Relaxed structures: C2/m Ni3Sn4(001) on F-43m SiC(100)

3 cells of Ni3Sn4(001) on 8 of SiC(100), with [130] along [001]; the film is strained by +1.5% and +1.4% in the plane and −1.0% along its normal. The learned potential PET-MAD placed the film on the substrate, for up to three pairs of terminations. DFT then relaxed up to 6 Å on each side of the interface, with the rest of the substrate held and the rest of the film rigid, and the same atoms of each slab alone.

The interface (72 C, 27 Ni, 72 Si and 36 Sn atoms), relaxed in r2SCAN+rVV10:
207
Lattice="6.1523 6.1523 0 -6.1523 6.1523 0 0 0 48" pbc="T T F"
Si 1.528 1.548 6.741
Si -1.548 4.625 6.741
Si 4.604 4.625 6.741
Si 1.528 7.701 6.741
C 1.538 2.413 8.384
C -1.538 3.746 8.38
C -1.538 5.489 8.384
C 4.614 5.489 8.384
C -4.614 6.822 8.38
C 1.538 6.822 8.38
C 1.538 8.565 8.384
C -1.538 9.898 8.38
Si 0 0.004 9.321
Si -3.076 3.081 9.321
Si -0.002 3.078 9.321
Si 3.076 3.081 9.321
Si -3.078 6.155 9.321
Si 0 6.157 9.321
Si 3.075 6.155 9.321
Si -0.002 9.231 9.321
C -0.082 1.541 10.427
C -3.158 4.617 10.427
C 0.082 4.617 10.425
C 2.994 4.617 10.427
C -2.994 7.693 10.425
C -0.082 7.693 10.427
C 3.158 7.693 10.425
C 0.082 10.769 10.425
Si 1.538 1.54 11.488
Si -1.539 4.617 11.488
Si 4.614 4.617 11.488
Si 1.538 7.693 11.488
Si -1.538 1.54 11.558
Si -4.615 4.616 11.558
Si 1.538 4.616 11.558
Si -1.538 7.692 11.558
C -1.538 3.093 12.607
C 1.538 3.063 12.608
C -1.539 6.139 12.608
C 4.614 6.139 12.608
C -4.615 6.169 12.607
C 1.538 6.169 12.607
C -1.538 9.245 12.607
C 1.538 9.216 12.608
Si 0 0 13.693
Si -3.076 3.076 13.693
Si 0 3.076 13.693
Si 3.076 3.076 13.693
Si -3.076 6.152 13.693
Si 0 6.152 13.693
Si 3.076 6.152 13.693
Si 0 9.229 13.693
C 0 1.538 14.781
C -3.076 4.614 14.781
C 0 4.614 14.781
C 3.076 4.614 14.781
C -3.076 7.69 14.781
C 0 7.69 14.781
C 3.076 7.69 14.781
C 0 10.767 14.781
Si -1.538 1.538 15.868
Si 1.538 1.538 15.868
Si -4.614 4.614 15.868
Si -1.538 4.614 15.868
Si 1.538 4.614 15.868
Si 4.614 4.614 15.868
Si -1.538 7.69 15.868
Si 1.538 7.69 15.868
C -1.538 3.076 16.956
C 1.538 3.076 16.956
C -4.614 6.152 16.956
C -1.538 6.152 16.956
C 1.538 6.152 16.956
C 4.614 6.152 16.956
C -1.538 9.229 16.956
C 1.538 9.229 16.956
Si 0 0 18.044
Si -3.076 3.076 18.044
Si 0 3.076 18.044
Si 3.076 3.076 18.044
Si -3.076 6.152 18.044
Si 0 6.152 18.044
Si 3.076 6.152 18.044
Si 0 9.229 18.044
C 0 1.538 19.131
C -3.076 4.614 19.131
C 0 4.614 19.131
C 3.076 4.614 19.131
C -3.076 7.69 19.131
C 0 7.69 19.131
C 3.076 7.69 19.131
C 0 10.767 19.131
Si -1.538 1.538 20.219
Si 1.538 1.538 20.219
Si -4.614 4.614 20.219
Si -1.538 4.614 20.219
Si 1.538 4.614 20.219
Si 4.614 4.614 20.219
Si -1.538 7.69 20.219
Si 1.538 7.69 20.219
C -1.54 3.076 21.31
C 1.536 3.076 21.306
C 1.537 6.148 21.299
C 4.612 6.149 21.311
C -4.614 6.157 21.302
C -1.539 6.157 21.312
C -1.539 9.227 21.316
C 1.536 9.228 21.303
Si 0.005 0.008 22.392
Si 0 3.074 22.398
Si 3.067 3.076 22.403
Si 0.007 6.145 22.393
Si 3.064 6.141 22.394
Si -3.084 6.162 22.397
Si 0.008 9.227 22.4
Si 3.067 9.228 22.393
C -0.008 1.54 23.487
C -3.081 4.625 23.47
C 0 4.612 23.483
C 3.056 4.607 23.5
C -3.099 7.7 23.503
C 0.024 7.676 23.486
C 3.062 7.677 23.467
C 0.02 10.778 23.475
Si 4.63 4.632 24.542
Si -1.527 7.674 24.541
Si 1.5 1.552 24.617
Si -4.595 4.639 24.581
Si -1.549 4.588 24.562
Si 1.506 4.596 24.61
Si 1.564 7.677 24.595
Si 4.585 7.699 24.561
C -1.59 3.062 25.611
C -1.57 6.135 25.605
C 4.582 6.164 25.614
C -1.459 9.229 25.552
C 1.387 3.084 25.728
C 1.565 6.134 25.703
C -4.612 6.161 25.687
C 1.658 9.245 25.652
Si 0.084 9.247 26.5
Si -3.07 6.135 26.643
Si 3.113 6.038 26.664
Si -0.203 2.987 26.843
Ni -3.003 3.235 26.941
Sn -3.06 9.212 27.098
Sn -0.047 5.963 27.211
Sn -0.043 0.307 27.269
Ni 4.081 5.059 28.378
Ni -2.206 7.174 28.393
Ni -0.841 4.128 28.719
Sn -3.555 4.844 28.936
Sn 2.52 7.406 28.888
Sn -0.582 9.131 28.871
Ni 0.08 6.853 29.676
Ni 0.135 11.389 29.71
Sn -2.018 2.984 30.789
Sn 3.821 5.085 30.807
Sn -2.271 7.05 30.849
Sn 0.686 4.818 31.044
Sn 0.75 1.058 31.186
Ni -3.824 4.994 31.503
Ni 2.334 7.151 31.454
Sn 0.702 9.157 31.461
Ni 2.415 2.986 31.607
Ni 2.814 5.036 33.116
Ni -3.338 7.087 33.116
Ni 2.814 9.138 33.116
Sn -1.615 5.038 33.223
Sn 4.537 7.089 33.223
Sn -1.615 9.139 33.223
Sn 1.23 2.992 33.852
Sn -4.923 5.043 33.852
Sn 1.23 7.093 33.852
Ni -1.137 3.005 34.785
Ni 5.015 5.056 34.785
Ni -1.137 7.106 34.785
Sn 2.65 5.073 35.723
Sn -3.502 7.124 35.723
Sn 2.65 9.175 35.723
Sn -0.651 0.977 36.346
Sn -0.651 5.079 36.346
Sn -0.651 9.18 36.346
Ni 1.067 3.03 36.458
Ni 1.067 7.131 36.458
Ni 1.067 11.233 36.458
Ni 1.484 5.078 38.076
Ni -4.668 7.129 38.076
Ni 1.484 9.18 38.076
Sn -2.99 5.077 38.242
Sn 3.162 7.128 38.242
Sn -2.99 9.179 38.242
Sn -0.103 3.027 38.752
Sn -0.103 7.128 38.752
Sn -0.103 11.23 38.752
Ni -2.512 3.026 39.787
Ni 3.641 5.077 39.787
Ni -2.512 7.128 39.787
Sn 1.299 5.076 40.811
Sn -4.853 7.127 40.811
Sn 1.299 9.178 40.811
Ni -0.308 3.027 41.185
Sn -1.868 5.079 41.245
Ni -0.308 7.128 41.185
Sn 4.284 7.13 41.245
Sn -1.868 9.181 41.245
Ni -0.308 11.23 41.185

The strained slab of C2/m Ni3Sn4(001) alone (27 Ni and 36 Sn atoms), relaxed in r2SCAN+rVV10:
63
Lattice="6.1523 6.1523 0 -6.1523 6.1523 0 0 0 26.88" pbc="T T F"
Sn -0.426 0.948 6.963
Ni -1.999 2.998 7.047
Sn -0.426 5.049 6.964
Ni 4.154 5.049 7.047
Ni -1.998 7.099 7.047
Sn -0.426 9.151 6.963
Sn 2.553 2.998 7.433
Sn -3.599 5.049 7.433
Sn 2.553 7.099 7.433
Ni 0.193 2.999 8.448
Ni 0.193 7.101 8.448
Ni 0.193 11.202 8.448
Sn -2.212 2.998 9.473
Sn 3.941 5.049 9.473
Sn -2.212 7.1 9.473
Sn 0.643 0.948 9.976
Sn 0.644 5.05 9.976
Sn 0.643 9.151 9.976
Ni 2.326 2.998 10.138
Ni -3.827 5.049 10.138
Ni 2.326 7.099 10.138
Ni 2.758 5.045 11.772
Ni -3.394 7.095 11.772
Ni 2.758 9.146 11.772
Sn -1.671 5.046 11.879
Sn 4.481 7.097 11.879
Sn -1.671 9.148 11.879
Sn 1.174 3 12.508
Sn -4.979 5.051 12.508
Sn 1.174 7.102 12.508
Ni -1.193 3.013 13.441
Ni 4.959 5.064 13.441
Ni -1.193 7.115 13.441
Sn 2.594 5.082 14.379
Sn -3.558 7.133 14.379
Sn 2.594 9.183 14.379
Sn -0.707 0.985 15.002
Sn -0.707 5.087 15.002
Sn -0.707 9.188 15.002
Ni 1.011 3.038 15.114
Ni 1.012 7.14 15.114
Ni 1.011 11.242 15.114
Ni 1.428 5.086 16.732
Ni -4.724 7.137 16.732
Ni 1.428 9.188 16.732
Sn -3.046 5.085 16.898
Sn 3.106 7.136 16.898
Sn -3.046 9.187 16.898
Sn -0.159 3.035 17.408
Sn -0.159 7.137 17.408
Sn -0.159 11.238 17.408
Ni -2.568 3.034 18.443
Ni 3.585 5.085 18.443
Ni -2.568 7.136 18.443
Sn 1.243 5.084 19.466
Sn -4.909 7.135 19.466
Sn 1.243 9.186 19.466
Ni -0.364 3.035 19.841
Ni -0.364 7.136 19.841
Ni -0.364 11.238 19.841
Sn -1.924 5.088 19.901
Sn 4.228 7.138 19.901
Sn -1.924 9.189 19.901

The interface (72 C, 27 Ni, 72 Si and 36 Sn atoms), relaxed in r2SCAN+rVV10:
207
Lattice="6.1523 6.1523 0 -6.1523 6.1523 0 0 0 48" pbc="T T F"
C -1.54 3.111 7.09
C -4.616 6.187 7.09
C 1.537 6.187 7.09
C -1.539 9.264 7.09
Si -2.813 3.08 8.249
Si -0.267 3.081 8.247
Si -5.89 6.156 8.249
Si -3.343 6.157 8.247
Si 0.263 6.156 8.249
Si 2.809 6.157 8.247
Si -2.814 9.232 8.249
Si -0.267 9.233 8.247
C -0.004 1.541 9.298
C -3.08 4.617 9.298
C 0.003 4.617 9.298
C 3.072 4.617 9.298
C -3.073 7.693 9.298
C -0.004 7.693 9.298
C 3.079 7.693 9.298
C 0.003 10.769 9.298
Si 1.538 1.551 10.396
Si -1.538 4.627 10.396
Si 1.539 4.606 10.399
Si 4.615 4.627 10.396
Si -1.538 7.682 10.399
Si 1.539 7.704 10.396
Si 4.615 7.682 10.399
Si 1.539 10.758 10.399
C -1.54 3.078 11.471
C 1.538 3.078 11.476
C -4.616 6.154 11.471
C -1.538 6.154 11.476
C 1.537 6.154 11.471
C 4.614 6.154 11.476
C -1.54 9.23 11.471
C 1.538 9.23 11.476
Si 0 0 12.568
Si -3.076 3.077 12.568
Si -0.002 3.076 12.567
Si 3.076 3.077 12.568
Si -3.078 6.153 12.567
Si 0 6.153 12.568
Si 3.074 6.153 12.567
Si -0.002 9.229 12.567
C 0 1.538 13.647
C -3.076 4.614 13.647
C 0 4.614 13.647
C 3.076 4.614 13.647
C -3.076 7.69 13.647
C 0 7.69 13.647
C 3.076 7.69 13.647
C 0 10.767 13.647
Si -1.538 1.538 14.734
Si 1.538 1.538 14.734
Si -4.614 4.614 14.734
Si -1.538 4.614 14.734
Si 1.538 4.614 14.734
Si 4.614 4.614 14.734
Si -1.538 7.69 14.734
Si 1.538 7.69 14.734
C -1.538 3.076 15.822
C 1.538 3.076 15.822
C -4.614 6.152 15.822
C -1.538 6.152 15.822
C 1.538 6.152 15.822
C 4.614 6.152 15.822
C -1.538 9.229 15.822
C 1.538 9.229 15.822
Si 0 0 16.91
Si -3.076 3.076 16.91
Si 0 3.076 16.91
Si 3.076 3.076 16.91
Si -3.076 6.152 16.91
Si 0 6.152 16.91
Si 3.076 6.152 16.91
Si 0 9.229 16.91
C 0 1.538 17.997
C -3.076 4.614 17.997
C 0 4.614 17.997
C 3.076 4.614 17.997
C -3.076 7.69 17.997
C 0 7.69 17.997
C 3.076 7.69 17.997
C 0 10.767 17.997
Si -1.538 1.538 19.085
Si 1.538 1.538 19.085
Si -4.614 4.614 19.085
Si -1.538 4.614 19.085
Si 1.538 4.614 19.085
Si 4.614 4.614 19.085
Si -1.538 7.69 19.085
Si 1.538 7.69 19.085
C -1.538 3.076 20.172
C 1.538 3.076 20.172
C -4.614 6.152 20.172
C -1.538 6.152 20.172
C 1.538 6.152 20.172
C 4.614 6.152 20.172
C -1.538 9.229 20.172
C 1.538 9.229 20.172
Si -3.069 3.072 21.259
Si 0.001 3.082 21.267
Si 3.068 3.08 21.259
Si -3.07 6.158 21.264
Si 0 6.163 21.267
Si 3.069 6.151 21.261
Si 0.001 9.222 21.257
Si 0.003 12.292 21.261
C 0.005 1.529 22.331
C -3.043 4.612 22.337
C 3.046 4.613 22.348
C -3.07 7.705 22.349
C 3.064 7.686 22.346
C 0.006 4.636 22.36
C 0 7.701 22.358
C 0 10.74 22.35
Si -4.571 4.582 23.405
Si 4.578 4.589 23.418
Si -4.617 7.685 23.422
Si 4.618 7.664 23.404
Si -1.517 4.637 23.461
Si 1.521 4.64 23.479
Si -1.535 7.723 23.456
Si 1.531 7.701 23.46
C -4.588 6.111 24.439
C -1.506 3.049 24.465
C 1.512 3.082 24.524
C 4.593 6.111 24.464
C -1.529 6.221 24.554
C 1.531 6.2 24.601
C -1.57 9.243 24.579
C 1.575 9.224 24.553
Si 0.016 12.094 25.482
Si -0.017 2.852 25.6
Si -2.986 3.005 25.609
Si -3.106 6.154 25.602
Si 0.018 9.482 25.623
Si 3.006 3.057 25.671
Si 3.119 6.157 25.652
Si -0.014 6.382 25.706
C 0.055 1.284 26.56
C -2.856 4.574 26.567
C 2.918 4.615 26.712
C 0.037 7.909 26.794
Ni -3.98 7.634 27.124
Ni 4.101 7.598 27.153
Sn -0.7 4.599 27.469
Ni 0.141 9.191 28.075
Sn 4.407 4.841 28.231
Sn -3.998 4.697 28.348
Ni 1.842 4.628 28.37
Sn -1.857 7.508 28.447
Sn 1.993 7.283 28.486
Sn 0.113 1.289 28.738
Ni -1.869 5.26 29.671
Ni 0.153 11.271 29.738
Sn -1.981 2.79 30.335
Sn 2.248 2.886 30.322
Sn 0.157 8.915 30.603
Sn 0.299 5.643 30.911
Sn -3.92 5.733 31.215
Sn 4.248 5.726 31.203
Ni -1.903 7.417 31.184
Ni 2.221 7.401 31.215
Ni 0.186 1.285 31.264
Ni -3.946 7.806 32.845
Ni 0.155 7.806 32.845
Ni 4.257 7.806 32.845
Sn 0.157 3.377 32.952
Sn -1.894 9.529 32.952
Sn 2.208 9.529 32.952
Sn -5.99 6.222 33.58
Sn -1.889 6.222 33.58
Sn 2.213 6.222 33.58
Ni -1.876 3.855 34.514
Ni 2.226 3.855 34.514
Ni 0.175 10.007 34.514
Sn -3.909 7.642 35.452
Sn 0.193 7.642 35.452
Sn 4.294 7.642 35.452
Sn -3.904 4.341 36.074
Sn 0.198 4.341 36.074
Sn 4.299 4.341 36.074
Ni -5.952 6.06 36.187
Ni -1.851 6.06 36.187
Ni 2.251 6.06 36.187
Ni -3.904 6.476 37.805
Ni 0.197 6.476 37.805
Ni 4.299 6.477 37.805
Sn 0.196 2.002 37.971
Sn -1.854 8.154 37.971
Sn 2.247 8.154 37.971
Sn -1.854 4.889 38.48
Sn 2.248 4.889 38.48
Sn 0.197 11.041 38.48
Ni -1.855 2.48 39.515
Ni 2.247 2.48 39.515
Ni 0.196 8.633 39.515
Sn -3.906 6.292 40.539
Sn 0.195 6.292 40.539
Sn 4.297 6.292 40.539
Ni -1.854 4.684 40.913
Ni 2.247 4.684 40.913
Ni 0.197 10.837 40.913
Sn 0.199 3.124 40.974
Sn -1.852 9.276 40.974
Sn 2.249 9.276 40.974
